Relaxed point defects in Ca3Pb3Bi6Te16 (R-3m)

Each is one defect in a periodic cell, named by the atoms that it adds and removes. Nearby atoms may have rearranged, and its site needn't be the most stable one. Unless it was free, the lattice is the bulk crystal's, which may come from another functional.

One interstitial Ag atom (AgBi6Ca3Pb3Te16, net moment 0.4 μB), relaxed in r2SCAN+rVV10 with the lattice free:
29
Lattice="4.4519 7.711 0 0 -15.4219 0 -0.0001 -25.7032 -14.1911" pbc="T T T"
Te 2.184 -26.968 -12.289
Te 0 -23.184 -12.289
Te 2.267 -19.257 -12.289
Te 0 -30.847 -12.244
Ca 0 -20.566 -10.525
Bi 0 -28.262 -10.202
Bi 2.213 -24.429 -10.202
Bi 2.238 -16.718 -10.202
Te 2.22 -21.848 -8.592
Te 0 -18.002 -8.592
Te 2.231 -14.137 -8.592
Te 0 -25.707 -8.536
Ag 0 -20.566 -7.097
Te 0 -15.425 -5.657
Te 0 -23.13 -5.601
Te 2.22 -19.284 -5.601
Te 2.232 -11.573 -5.601
Bi 2.213 -16.703 -3.991
Bi 0 -12.87 -3.991
Bi 2.239 -8.992 -3.991
Ca 0 -20.566 -3.668
Te 0 -17.948 -1.904
Te 2.184 -14.164 -1.904
Te 0 -10.285 -1.949
Te 2.267 -6.453 -1.904
Pb 0 -7.714 -0.001
Pb 2.226 -3.859 -0.001
Ca 0 -0.004 -0.001
Pb 2.226 3.852 -0.001
